Relaxed surfaces of GeI2Ca3 (C2/m)

Miller indices refer to the conventional cell with roughly a = 7.7 Å, b = 13.3 Å, c = 7.7 Å, beta = 109.5°. A slab's termination, or an adsorbate's site, needn't be the most stable one. Unless it was free, the lattice is the bulk crystal's, which may come from another functional.

A (010) slab (12 Ca, 4 Ge and 8 I atoms), relaxed in r2SCAN+rVV10:
24
Lattice="7.7894 0 0 2.6055 7.4908 0 0 0 26.7659" pbc="T T F"
Ge 3.895 0 7.684
Ca 6.136 1.633 7.779
Ca 4.259 5.857 7.779
I 1.303 3.745 8.038
Ca 2.844 1.527 9.918
Ca 7.551 5.964 9.918
I 0 0 9.964
I 5.197 3.745 10.094
I 1.303 3.745 12.139
Ge 3.895 0 12.216
Ca 6.338 1.531 12.587
Ca 4.057 5.959 12.587
Ca 2.444 1.531 14.179
Ca 7.951 5.959 14.179
Ge 0 0 14.55
I 5.197 3.745 14.627
I 1.303 3.745 16.672
I 3.895 0 16.802
Ca 6.738 1.527 16.848
Ca 3.657 5.964 16.848
I 5.197 3.745 18.728
Ca 2.242 1.633 18.986
Ca 8.153 5.857 18.986
Ge 0 0 19.081

A (010) slab with CO added as an adsorbate (1 C, 12 Ca, 4 Ge, 8 I and 1 O atoms), relaxed in r2SCAN+rVV10 with the first 16 atoms held:
26
Lattice="7.7894 0 0 2.6055 7.4908 0 0 0 26.7659" pbc="T T F"
Ge 3.895 0 6.434
Ca 6.136 1.633 6.529
Ca 4.259 5.857 6.529
I 1.303 3.745 6.788
I 0 0 8.714
Ca 2.844 1.527 8.668
Ca 7.551 5.964 8.668
I 5.197 3.745 8.844
I 1.303 3.745 10.889
Ge 3.895 0 10.966
Ca 6.338 1.531 11.337
Ca 4.057 5.959 11.337
Ca 2.444 1.531 12.929
Ca 7.951 5.959 12.929
Ge 0 0 13.3
I 5.197 3.745 13.377
I 9.058 3.743 14.992
Ca 6.795 1.536 15.496
Ca 3.669 6.018 15.689
I 3.795 0.385 15.811
I 5.694 3.864 17.524
Ca 2.635 3.143 17.661
C 2.43 5.587 17.786
Ge 7.626 0.039 17.943
Ca 7.765 6.215 18.231
O 9.352 4.789 18.507

A (010) slab with CO added as an adsorbate (1 C, 12 Ca, 4 Ge, 8 I and 1 O atoms), relaxed in r2SCAN+rVV10 with the first 16 atoms held:
26
Lattice="7.7894 0 0 2.6055 7.4908 0 0 0 26.7659" pbc="T T F"
Ge 3.895 0 6.434
Ca 6.136 1.633 6.529
Ca 4.259 5.857 6.529
I 1.303 3.745 6.788
I 0 0 8.714
Ca 2.844 1.527 8.668
Ca 7.551 5.964 8.668
I 5.197 3.745 8.844
I 1.303 3.745 10.889
Ge 3.895 0 10.966
Ca 6.338 1.531 11.337
Ca 4.057 5.959 11.337
Ca 2.444 1.531 12.929
Ca 7.951 5.959 12.929
Ge 0 0 13.3
I 5.197 3.745 13.377
I 1.349 3.706 15.202
I 3.847 0.045 15.464
Ca 6.785 1.549 15.573
Ca 3.633 5.969 15.577
I 5.335 3.896 17.428
Ca 8.149 5.635 17.511
Ge 10.331 7.424 17.968
Ca 3.499 1.008 18.505
C 5.844 0.253 18.632
O 5.446 1.151 19.446

A (010) slab (12 Ca, 4 Ge and 8 I atoms), relaxed in r2SCAN+rVV10 with the first 16 atoms held:
24
Lattice="7.7894 0 0 2.6055 7.4908 0 0 0 26.7659" pbc="T T F"
Ge 3.895 0 6.434
Ca 6.136 1.633 6.529
Ca 4.259 5.857 6.529
I 1.303 3.745 6.788
I 0 0 8.714
Ca 2.844 1.527 8.668
Ca 7.551 5.964 8.668
I 5.197 3.745 8.844
I 1.303 3.745 10.889
Ge 3.895 0 10.966
Ca 6.338 1.531 11.337
Ca 4.057 5.959 11.337
Ca 2.444 1.531 12.929
Ca 7.951 5.959 12.929
Ge 0 0 13.3
I 5.197 3.745 13.377
I 1.371 3.698 15.418
I 3.878 0.074 15.551
Ca 6.748 1.528 15.603
Ca 3.663 5.966 15.595
I 5.379 3.865 17.472
Ca 8.087 5.807 17.662
Ca 2.16 1.565 17.802
Ge 10.332 7.435 17.832
